Relaxed structures from a DFT study of the gas-phase abstraction Rh(Me-amd)(CO)2 + OH → Rh(CH3NC(CH3)NCH2)(CO)2 + H2O; Me-amd: N,N'-dimethylacetamidinate

They can include metastable forms and fragments. Learned potentials proposed many of the starting structures.

The reactants' complex (6 C, 10 H, 2 N, 3 O and 1 Rh atoms, doublet), relaxed in ωB97X-D3(BJ):
22
pbc="F F F"
Rh 0.129 -0.025 -1.558
C -2.028 -1.353 0.326
H -2.13 -1.979 1.228
H -2.593 -1.843 -0.48
H -2.48 -0.365 0.523
N -0.641 -1.232 -0.078
C 0.272 -0.729 0.753
C 0.05 -0.482 2.212
H -0.411 0.514 2.308
H 0.995 -0.485 2.77
H -0.629 -1.226 2.648
N 1.348 -0.334 0.072
C 2.295 0.598 0.652
H 1.829 1.58 0.848
H 2.717 0.209 1.593
H 3.131 0.739 -0.049
C 1.276 1.04 -2.65
O 1.97 1.721 -3.24
C -1.279 -0.114 -2.844
O -2.166 -0.148 -3.554
O -0.69 1.602 -0.444
H -0.962 2.313 -1.035
